Relaxed structures: amorphous Pb50Bi30Ba20 oxide

A learned potential made each cell by melting and quenching, and DFT then relaxed it at 0 K.

A cell of the glass, with its volume free (Ba10Bi14O55Pb24), relaxed in r2SCAN+rVV10:
103
Lattice="12.8777 0 0 0 12.8777 0 0 0 12.8777" pbc="T T T"
O 11.11 8.214 0.138
Bi 9.898 2.963 0.405
O 7.407 2.593 0.528
O 8.969 4.867 0.49
Pb 3.238 6.02 0.551
Bi 6.73 4.612 0.745
O 2.191 7.953 0.839
Pb 3.338 2.377 0.894
O 11.572 3.999 1.221
O 0.929 11.086 1.154
O 9.01 10.158 1.341
Pb 10.515 11.965 1.254
Pb 9.326 7.977 1.445
Pb 4.307 11.913 1.399
O 4.968 3.557 1.753
Ba 12.778 8.806 2.05
O 12.018 0.932 2.27
O 9.428 2.455 2.385
O 3.762 0.902 2.571
Pb 0.055 2.99 2.557
O 4.469 6.686 2.574
Pb 3.414 8.717 2.621
O 6.176 11.78 2.576
O 9.035 12.687 2.781
Ba 6.81 1.505 2.871
O 6.992 5.038 2.896
Bi 0.526 12.26 2.897
O 11.666 11.059 3.057
Ba 9.693 4.929 3.208
Pb 8.107 10.833 3.24
Pb 4.89 4.748 3.624
Pb 1.235 5.95 3.817
O 12 6.398 3.898
Ba 6.694 7.579 3.933
O 1.692 8.146 3.903
Bi 10.252 1.471 4.123
O 11.567 3.211 4.321
Pb 3.112 1.037 4.66
O 8.422 2.655 4.824
O 3.296 11.69 4.917
O 9.178 6.864 5.086
Pb 10.87 8.366 5.06
O 4.981 9.184 5.144
Bi 5.37 11.323 5.055
O 12.587 0.329 5.299
O 5.242 1.153 5.311
O 0.815 5.028 5.904
Bi 11.528 5.303 6.011
O 6.364 6.232 6.025
Bi 11.425 11.628 5.996
Ba 2.385 9.304 6.1
Bi 7.16 3.357 6.291
Pb 2.923 4.487 6.592
O 8.643 12.163 6.601
O 11.833 7.286 6.814
O 9.71 9.353 6.757
O 0.166 10.509 6.846
O 3.039 6.661 7.012
Ba 12.825 2.181 7.084
Pb 8.336 6.762 7.093
O 5.552 11.792 7.226
O 8.611 4.543 7.343
Pb 5.088 7.498 7.315
Bi 7.953 10.291 7.377
Bi 5.084 0.906 7.608
O 10.164 2.084 7.561
O 7.092 1.725 7.767
O 11.76 4.577 8.147
O 11.142 12.4 8.068
Pb 1.458 11.853 8.247
Bi 9.086 0.416 8.325
O 1.901 3.855 8.435
Ba 0.831 6.324 8.53
O 2.695 10.133 8.717
Ba 11.424 9.436 8.753
Pb 9.94 3.736 8.954
O 5.27 6.1 9.222
O 8.837 10.653 9.241
Pb 4.866 10.513 9.438
O 0.368 1.427 9.57
O 4.874 0.03 9.727
Bi 4.326 3.949 9.772
O 0.203 11.241 10.009
Pb 11.779 0.045 10.298
Pb 3.758 7.292 10.322
O 9.701 7.854 10.287
Pb 1.059 3.331 10.483
O 12.752 7.794 10.501
Ba 7.323 6.266 10.737
O 6.729 8.943 10.69
O 2.992 5.267 10.779
O 3.088 2.465 10.883
Pb 3.215 0.244 11.11
O 5.905 3.724 11.216
Bi 8.667 9.526 11.242
Bi 11.201 6.828 11.458
Pb 6.579 1.601 11.552
O 4.146 10.291 11.621
Ba 1.596 9.834 11.725
O 4.901 7.014 12.208
O 8.068 7.822 12.653
Pb 5.668 9.06 12.744
O 4.758 0.869 12.766

A cell of the glass, with its volume free (Ba9Bi14O53Pb23), relaxed in r2SCAN+rVV10:
99
Lattice="12.8709 0 0 0 12.8709 0 0 0 12.8709" pbc="T T T"
Pb 7.558 0.391 0.171
Pb 4.766 11.053 0.164
Ba 0.365 4.082 0.432
O 6.156 9.277 0.501
O 4.512 0.953 0.979
Pb 5.638 7.106 1.002
Ba 1.596 0.143 1.051
O 10.624 4.204 1.15
Ba 1.715 8.54 1.114
Pb 10.657 2.009 1.528
O 6.773 11.842 1.615
O 12.81 1.87 1.745
Pb 3.938 3.08 1.923
Ba 9.64 6.278 2.172
Bi 7.347 9.806 2.198
O 3.879 7.393 2.343
O 7.3 7.473 2.341
O 1.849 4.268 2.642
O 1.059 10.911 2.665
O 2.689 1.494 2.923
Bi 12.002 10.39 3.381
Ba 5.048 12.76 3.351
O 5.656 9.923 3.504
O 1.355 7.464 3.611
O 10.336 2.236 3.746
O 11.082 7.833 3.711
Bi 2.974 6.139 3.774
Bi 1.238 2.666 3.896
Ba 2.888 9.832 4.33
Pb 9.377 0.328 4.447
O 11.231 11.872 4.682
O 5.873 1.667 4.807
Pb 6.848 3.596 4.845
O 9.331 5.587 4.804
Bi 5.896 8.122 4.972
Bi 12.538 7.392 5.156
Pb 9.243 7.751 5.245
O 12.869 9.506 5.16
O 2.775 3.186 5.292
Pb 10.53 3.747 5.302
O 3.859 7.618 5.303
O 3.508 12.446 5.467
O 8.595 2.886 6.016
Pb 4.1 1.737 6.25
Pb 1.453 12.315 6.272
O 5.683 9.671 6.433
Pb 7.529 10.961 6.414
O 9.66 0.164 6.741
O 10.875 7.772 6.673
O 2.338 10.328 6.821
O 5.896 3.96 6.94
O 6.386 6.857 6.93
Ba 11.1 10.55 7.105
Pb 4.474 5.699 7.194
Pb 11.646 1.137 7.376
O 8.511 9.361 7.681
Ba 8.512 4.987 7.798
Pb 4.198 11.378 7.834
Bi 1.889 8.496 7.885
Bi 8.343 1.298 8.039
O 2.417 0.116 8.134
O 7.009 12.082 8.21
O 10.181 2.391 8.502
Pb 6.633 8.42 8.507
O 0.092 9.244 8.684
O 11.788 12.401 8.829
Bi 5.503 3.011 8.902
O 3.441 9.431 9.052
Ba 10.258 7.921 9.265
O 5.022 5.081 9.357
Bi 11.965 3.734 9.469
O 10.682 5.367 9.508
O 7.917 6.832 9.571
O 7.388 3.667 9.747
Pb 1.634 1.266 9.787
O 3.318 2.824 9.809
O 8.825 0.203 9.881
O 2.118 7.323 9.943
Bi 7.679 11.302 10.301
Pb 0.297 10.651 10.38
O 0.747 4.736 10.562
O 10.834 10.282 10.591
Bi 3.929 8.139 10.656
Pb 6.765 5.504 10.864
Pb 2.964 4.743 11.004
Pb 10.711 12.706 10.965
Bi 0.161 6.937 11.055
O 2.793 0.239 11.436
O 11.332 3.246 11.389
O 6.064 12.176 11.469
Bi 4.356 1.552 11.82
Pb 9.829 4.797 11.855
O 0.019 9.089 12.085
O 3.312 9.419 12.114
O 10.769 6.949 12.209
O 8.86 11.722 12.171
Pb 10.748 9.237 12.61
O 2.957 2.996 12.729
O 1.241 6.461 12.73

A cell of the glass, with its volume free (Ba10Bi14O55Pb24), relaxed in r2SCAN+rVV10:
103
Lattice="13.0854 0 0 0 13.0854 0 0 0 13.0854" pbc="T T T"
Pb 8.927 2.439 0.141
O 8.445 6.746 0.057
O 0.099 12.904 0.238
Bi 7.812 9.3 0.546
O 7.583 4.145 0.677
O 9.978 9.379 0.714
O 11.336 6.836 0.851
Bi 0.271 8.187 1.04
O 10.323 3.878 1.12
O 1.286 6.385 1.186
O 2.274 9.196 1.326
O 7.882 11.276 1.359
O 12.723 2.316 1.549
Ba 10.613 11.983 1.668
Bi 8.822 5.489 1.772
O 9.502 1.243 2.042
Bi 5.562 4.308 2.049
O 4.835 6.806 1.976
Bi 0.945 0.782 2.163
O 5.784 2.214 2.596
Bi 10.338 8.277 2.553
O 8.11 8.21 2.671
Pb 10.98 2.67 2.901
Pb 5.798 8.54 2.869
Ba 7.109 0.088 2.954
O 7.137 5.036 3.224
O 12.716 12.713 3.244
Ba 2.59 7.357 3.33
O 12.916 8.113 3.352
O 10.514 10.221 3.541
O 4.105 4.206 3.69
O 1.397 1.813 4.238
Pb 4.285 2.05 4.297
Pb 3.431 11.508 4.344
Ba 12.934 10.385 4.583
O 5.511 11.936 4.647
O 5.803 7.714 4.856
Pb 12.299 6.855 5.14
O 8.432 12.36 5.052
O 3.074 9.45 5.199
Ba 7.896 6.408 5.263
Pb 9.248 10.212 5.369
Pb 1.188 3.7 5.625
Pb 4.286 5.433 5.582
O 1.347 6.68 5.636
Bi 0.81 0.359 5.745
Pb 10.152 0.412 5.843
O 6.023 1.661 6.149
O 11.808 8.707 6.237
O 2.764 12.703 6.199
O 3.221 3.585 6.345
O 10.868 11.447 6.284
O 6.271 4.843 6.462
Pb 5.366 9.084 6.507
Pb 6.611 12.572 6.491
Pb 2.037 8.339 6.903
O 0.992 1.96 7.136
Bi 7.213 3.089 7.251
O 0.457 11.375 7.33
O 7.286 7.801 7.414
O 8.671 0.81 7.453
O 4.011 7.629 7.53
Ba 3.718 1.667 7.851
Pb 11.723 10.158 7.97
O 9.119 5.569 8.327
Bi 2.148 11.221 8.553
O 5.8 3.22 8.786
Ba 5.561 6.118 8.846
Bi 8.84 7.66 8.773
Pb 12.881 0.889 8.985
O 9.211 11.2 9.152
O 1.883 0.093 9.311
Bi 10.515 4.237 9.265
Bi 9.241 0.595 9.465
Pb 1.556 3.989 9.643
Pb 7.074 10.91 9.568
O 9.053 2.834 9.803
O 0.915 10.098 9.918
O 7.3 0.035 10.115
O 7.49 7.323 10.289
O 3.319 2.847 10.356
Bi 1.308 7.606 10.392
O 0.31 2.343 10.704
O 12.42 12.479 10.757
Pb 5.471 2.922 10.958
O 10.846 5.197 11.079
Pb 10.205 10.733 11.114
O 1.551 5.524 11.211
O 5.463 5.092 11.306
Pb 7.779 5.33 11.479
O 2.976 8.234 11.481
Ba 2.306 0.933 11.727
O 7.909 10.556 11.651
O 12.955 7.983 11.835
Bi 0.406 10.955 11.885
Pb 10.53 7.406 11.972
O 2.45 11.497 11.98
Pb 11.773 1.1 12.183
O 9.762 12.645 12.198
Pb 7.536 12.625 12.533
Ba 3.612 6.148 12.84
Pb 3.666 9.861 12.897
Ba 12.684 4.724 13.06
